Relaxed surfaces of CaNiGa6 (P4/mmm)

Miller indices refer to the conventional cell with roughly a = 4.3 Å, c = 8.1 Å. A slab's termination, or an adsorbate's site, needn't be the most stable one. Unless it was free, the lattice is the bulk crystal's, which may come from another functional.

A (001) slab with CO added as an adsorbate (CCa2Ga12Ni2O), relaxed in RPBE with the first 8 atoms held:
18
Lattice="4.2962 4.2962 0 -4.2962 4.2962 0 0 0 22.0369" pbc="T T F"
Ga -2.148 2.148 5.898
Ga 2.148 2.148 5.898
Ga 0 2.148 7.768
Ga -2.148 4.296 7.768
Ga 2.148 4.296 7.768
Ga 0 6.444 7.768
Ni 0 0 9.148
Ni 0 4.296 9.148
Ga 0.002 2.151 10.471
Ga -2.149 4.304 10.479
Ga 2.15 4.304 10.48
Ga 0 6.448 10.48
Ga -2.135 2.154 12.245
Ga 2.137 2.154 12.247
Ca 0.001 0.002 12.898
Ca 0.001 4.345 12.906
C 0.014 6.255 14.558
O 0.014 7.252 15.194
